Relaxed point defects in AlBrS (Pmmn)

Each is one defect in a periodic cell, named by the atoms that it adds and removes. Nearby atoms may have rearranged, and its site needn't be the most stable one. Unless it was free, the lattice is the bulk crystal's, which may come from another functional.

Be in place of one Al atom (Al15BeBr16S16, charge -1), loosely relaxed in r2SCAN+rVV10:
48
Lattice="7.2688 -7.4729 0 -7.2688 -7.4729 0 0 0 -11.2871" pbc="T T T"
S -0.911 -10.258 -9.915
S 2.723 -10.258 -9.913
S -0.932 -6.537 -9.899
S 2.755 -6.537 -9.898
S -0.913 -2.814 -9.919
S 2.718 -2.814 -9.91
S -0.776 -14.01 -9.808
S -4.677 -6.539 -9.813
Al -2.809 -6.532 -8.774
Al 4.627 -6.532 -8.766
Be 0.909 -14.006 -8.719
Al 0.906 -10.387 -8.717
Al -2.729 -10.271 -8.731
Al 4.541 -10.271 -8.729
Al 0.911 -6.535 -8.738
Al 0.9 -2.681 -8.717
Br 0.915 -12.166 -7.116
Br -2.729 -12.129 -7.096
Br -6.348 -8.377 -7.116
Br -2.724 -8.414 -7.103
Br 0.91 -8.417 -7.122
Br 4.539 -8.416 -7.097
Br -2.725 -4.658 -7.098
Br 0.915 -4.656 -7.123
Br -0.906 -14.011 -4.193
Br -0.906 -10.274 -4.19
Br 2.72 -10.274 -4.19
Br -4.55 -6.538 -4.194
Br -0.902 -6.538 -4.198
Br 2.718 -6.538 -4.197
Br -0.906 -2.803 -4.19
Br 2.718 -2.803 -4.19
Al -0.9 -12.147 -2.56
Al -4.543 -8.403 -2.561
Al -0.91 -8.408 -2.566
Al 2.733 -8.409 -2.565
Al -4.543 -4.674 -2.561
Al -0.91 -4.669 -2.565
Al 2.735 -4.669 -2.565
Al -0.901 -0.93 -2.56
S -2.719 -12.146 -1.379
S 0.913 -12.146 -1.375
S -6.356 -8.405 -1.376
S -2.724 -8.404 -1.379
S 0.912 -8.403 -1.388
S 4.548 -8.404 -1.379
S -2.725 -4.673 -1.379
S 0.912 -4.674 -1.39

Be in place of one Al atom (Al31BeBr32S32, atomic moments summing to 0.6 μB), relaxed in r2SCAN+rVV10:
96
Lattice="14.5375 0 0 0 -14.9457 0 7.2688 -7.4729 -11.2871" pbc="T T T"
S 13.59 -21.487 -9.906
S 17.293 -21.486 -9.905
S 9.982 -17.813 -9.918
S 20.897 -17.816 -9.919
S 13.619 -17.738 -9.925
S 17.262 -17.74 -9.925
S 9.991 -14.013 -9.939
S 13.628 -14.014 -9.928
S 17.256 -14.014 -9.928
S 20.894 -14.015 -9.939
S 13.62 -10.29 -9.925
S 17.262 -10.29 -9.925
S 9.983 -10.213 -9.917
S 20.898 -10.212 -9.916
S 6.496 -6.539 -9.795
S 9.849 -6.54 -9.798
Al 15.442 -6.538 -8.759
Al 8.171 -17.882 -8.694
Al 11.807 -17.774 -8.733
Al 19.073 -17.774 -8.731
Al 15.441 -17.747 -8.746
Al 8.174 -14.011 -8.741
Al 11.809 -14.011 -8.749
Al 15.442 -14.011 -8.74
Al 19.075 -14.012 -8.749
Al 15.441 -10.276 -8.746
Al 11.808 -10.249 -8.732
Al 19.073 -10.249 -8.731
Al 8.172 -10.14 -8.692
Be 8.174 -6.538 -8.657
Al 11.746 -6.538 -8.742
Al 19.137 -6.537 -8.739
Br 11.8 -19.613 -7.095
Br 15.446 -19.614 -7.124
Br 19.092 -19.612 -7.093
Br 8.178 -15.898 -7.148
Br 11.809 -15.878 -7.126
Br 15.446 -15.879 -7.114
Br 19.085 -15.879 -7.126
Br 8.179 -12.126 -7.148
Br 11.809 -12.144 -7.126
Br 15.446 -12.144 -7.114
Br 19.085 -12.144 -7.126
Br 8.177 -8.374 -7.088
Br 11.799 -8.408 -7.096
Br 15.447 -8.409 -7.124
Br 19.093 -8.408 -7.095
Br 8.177 -4.702 -7.089
Br 2.729 -14.01 -4.194
Br 6.362 -14.011 -4.184
Br 9.987 -14.011 -4.184
Br 13.619 -14.011 -4.194
Br 2.727 -10.275 -4.183
Br 6.363 -10.277 -4.18
Br 9.984 -10.277 -4.18
Br 13.619 -10.276 -4.183
Br 2.728 -6.538 -4.178
Br 6.36 -6.538 -4.179
Br 9.988 -6.538 -4.179
Br 13.619 -6.538 -4.178
Br 2.728 -2.799 -4.184
Br 6.363 -2.799 -4.18
Br 9.985 -2.798 -4.18
Br 13.619 -2.8 -4.184
Al 2.724 -15.874 -2.554
Al 6.359 -15.879 -2.551
Al 9.999 -15.879 -2.551
Al 13.634 -15.874 -2.554
Al 2.725 -12.146 -2.553
Al 6.36 -12.142 -2.551
Al 9.999 -12.142 -2.551
Al 13.634 -12.147 -2.554
Al 2.725 -8.408 -2.55
Al 6.359 -8.405 -2.554
Al 9.998 -8.405 -2.554
Al 13.632 -8.409 -2.55
Al 2.726 -4.666 -2.551
Al 6.361 -4.67 -2.554
Al 9.999 -4.669 -2.554
Al 13.633 -4.666 -2.551
S 0.911 -12.148 -1.37
S 4.541 -12.144 -1.368
S 8.18 -12.143 -1.37
S 11.818 -12.146 -1.369
S 0.91 -8.406 -1.364
S 4.543 -8.406 -1.367
S 8.179 -8.403 -1.372
S 11.815 -8.407 -1.367
S 0.911 -4.663 -1.365
S 4.544 -4.662 -1.368
S 8.18 -4.666 -1.373
S 11.816 -4.663 -1.368
S 0.91 -0.922 -1.369
S 4.541 -0.924 -1.368
S 8.179 -0.926 -1.37
S 11.818 -0.925 -1.368
